Relaxed crystal structures

Sr3CaPd (Cm), relaxed in r2SCAN:
{"group": "Cm", "cell": {"a": 13.816, "b": 4.216, "c": 15.529, "beta": 115.55}, "sites": [["Sr", "2a", 0, 0, 0], ["Sr", "2a", -0.0103, 0, 0.3957], ["Sr", "2a", 0.2059, 0, 0.8619], ["Sr", "2a", 0.3163, 0, 0.1308], ["Sr", "2a", 0.656, 0, 0.2649], ["Sr", "2a", 0.6625, 0, 0.6319], ["Ca", "2a", 0.339, 0, 0.5151], ["Ca", "2a", 0.4591, 0, 0.7666], ["Pd", "2a", -0.0042, 0, 0.6379], ["Pd", "2a", 0.6502, 0, 0.979]]}

Sr3CaPt (Cm), relaxed in r2SCAN:
{"group": "Cm", "cell": {"a": 13.859, "b": 4.209, "c": 15.25, "beta": 115.87}, "sites": [["Sr", "2a", 0, 0, 0], ["Sr", "2a", -0.0134, 0, 0.4026], ["Sr", "2a", 0.2048, 0, 0.8633], ["Sr", "2a", 0.3093, 0, 0.1309], ["Sr", "2a", 0.6516, 0, 0.2693], ["Sr", "2a", 0.6634, 0, 0.6348], ["Ca", "2a", 0.343, 0, 0.5206], ["Ca", "2a", 0.4664, 0, 0.769], ["Pt", "2a", 0.0004, 0, 0.6372], ["Pt", "2a", 0.6469, 0, 0.9783]]}

Sr3CaAu (Cm), relaxed in r2SCAN:
{"group": "Cm", "cell": {"a": 13.967, "b": 4.213, "c": 16.278, "beta": 116.95}, "sites": [["Sr", "2a", 0, 0, 0], ["Sr", "2a", 0.0067, 0, 0.6164], ["Sr", "2a", 0.2124, 0, 0.4717], ["Sr", "2a", 0.3265, 0, 0.7416], ["Sr", "2a", 0.6687, 0, 0.8786], ["Sr", "2a", 0.6677, 0, 0.2428], ["Ca", "2a", 0.3505, 0, 0.1313], ["Ca", "2a", 0.46, 0, 0.3849], ["Au", "2a", 0.0026, 0, 0.2671], ["Au", "2a", 0.659, 0, 0.5887]]}

Sr3CaHg (Cm), relaxed in r2SCAN:
{"group": "Cm", "cell": {"a": 14.085, "b": 4.36, "c": 15.937, "beta": 115.01}, "sites": [["Sr", "2a", 0, 0, 0], ["Sr", "2a", -0.0079, 0, 0.6106], ["Sr", "2a", 0.2107, 0, 0.4647], ["Sr", "2a", 0.3289, 0, 0.746], ["Sr", "2a", 0.6606, 0, 0.8657], ["Sr", "2a", 0.6808, 0, 0.2328], ["Ca", "2a", 0.338, 0, 0.1091], ["Ca", "2a", 0.4584, 0, 0.3746], ["Hg", "2a", -0.0009, 0, 0.2401], ["Hg", "2a", 0.6602, 0, 0.5985]]}

Ba3CaPd (Cm), relaxed in r2SCAN:
{"group": "Cm", "cell": {"a": 14.406, "b": 4.309, "c": 16.975, "beta": 117.52}, "sites": [["Ba", "2a", 0, 0, 0], ["Ba", "2a", -0.0152, 0, 0.4018], ["Ba", "2a", 0.2007, 0, 0.8676], ["Ba", "2a", 0.3124, 0, 0.13], ["Ba", "2a", 0.6528, 0, 0.2752], ["Ba", "2a", 0.6509, 0, 0.6418], ["Ca", "2a", 0.3396, 0, 0.5324], ["Ca", "2a", 0.4511, 0, 0.7704], ["Pd", "2a", -0.0116, 0, 0.6597], ["Pd", "2a", 0.6376, 0, 0.9672]]}

Ba3CaPd (Cm), relaxed in BEEF-vdW:
{"group": "Cm", "cell": {"a": 14.307, "b": 4.407, "c": 16.147, "beta": 115.25}, "sites": [["Ba", "2a", 0, 0, 0], ["Ba", "2a", -0.0095, 0, 0.3991], ["Ba", "2a", 0.2104, 0, 0.86], ["Ba", "2a", 0.3171, 0, 0.1328], ["Ba", "2a", 0.6591, 0, 0.2718], ["Ba", "2a", 0.6693, 0, 0.6305], ["Ca", "2a", 0.3439, 0, 0.5184], ["Ca", "2a", 0.4625, 0, 0.7658], ["Pd", "2a", -0.0061, 0, 0.6376], ["Pd", "2a", 0.6461, 0, 0.9708]]}

Ba3CaPd (Cm), relaxed in LDA:
{"group": "Cm", "cell": {"a": 13.651, "b": 4.188, "c": 15.258, "beta": 114.95}, "sites": [["Ba", "2a", 0, 0, 0], ["Ba", "2a", -0.0092, 0, 0.3983], ["Ba", "2a", 0.2131, 0, 0.862], ["Ba", "2a", 0.3148, 0, 0.1321], ["Ba", "2a", 0.6576, 0, 0.2684], ["Ba", "2a", 0.6682, 0, 0.6297], ["Ca", "2a", 0.3441, 0, 0.5159], ["Ca", "2a", 0.4655, 0, 0.7635], ["Pd", "2a", -0.0039, 0, 0.6325], ["Pd", "2a", 0.6445, 0, 0.9709]]}

Sr3MgPd (Cm), relaxed in r2SCAN:
{"group": "Cm", "cell": {"a": 15.431, "b": 4.387, "c": 13.016, "beta": 118.4}, "sites": [["Sr", "2a", 0, 0, 0], ["Sr", "2a", 0.0238, 0, 0.4525], ["Sr", "2a", 0.177, 0, 0.8453], ["Sr", "2a", 0.3222, 0, 0.1607], ["Sr", "2a", 0.6787, 0, 0.2958], ["Sr", "2a", 0.7774, 0, 0.6535], ["Mg", "2a", 0.372, 0, 0.5098], ["Mg", "2a", 0.4898, 0, 0.7781], ["Pd", "2a", -0.0398, 0, 0.6418], ["Pd", "2a", 0.6509, 0, 1.0145]]}

Ca4Au (C2/m), relaxed in r2SCAN:
{"group": "C2/m", "cell": {"a": 13.299, "b": 4.113, "c": 13.968, "beta": 113.67}, "sites": [["Ca", "4i", 0.0051, 0, 0.1732], ["Ca", "4i", 0.1259, 0, 0.4511], ["Ca", "4i", 0.3233, 0, 0.927], ["Ca", "4i", 0.343, 0, 0.3103], ["Au", "4i", 0.3245, 0, 0.6894]]}
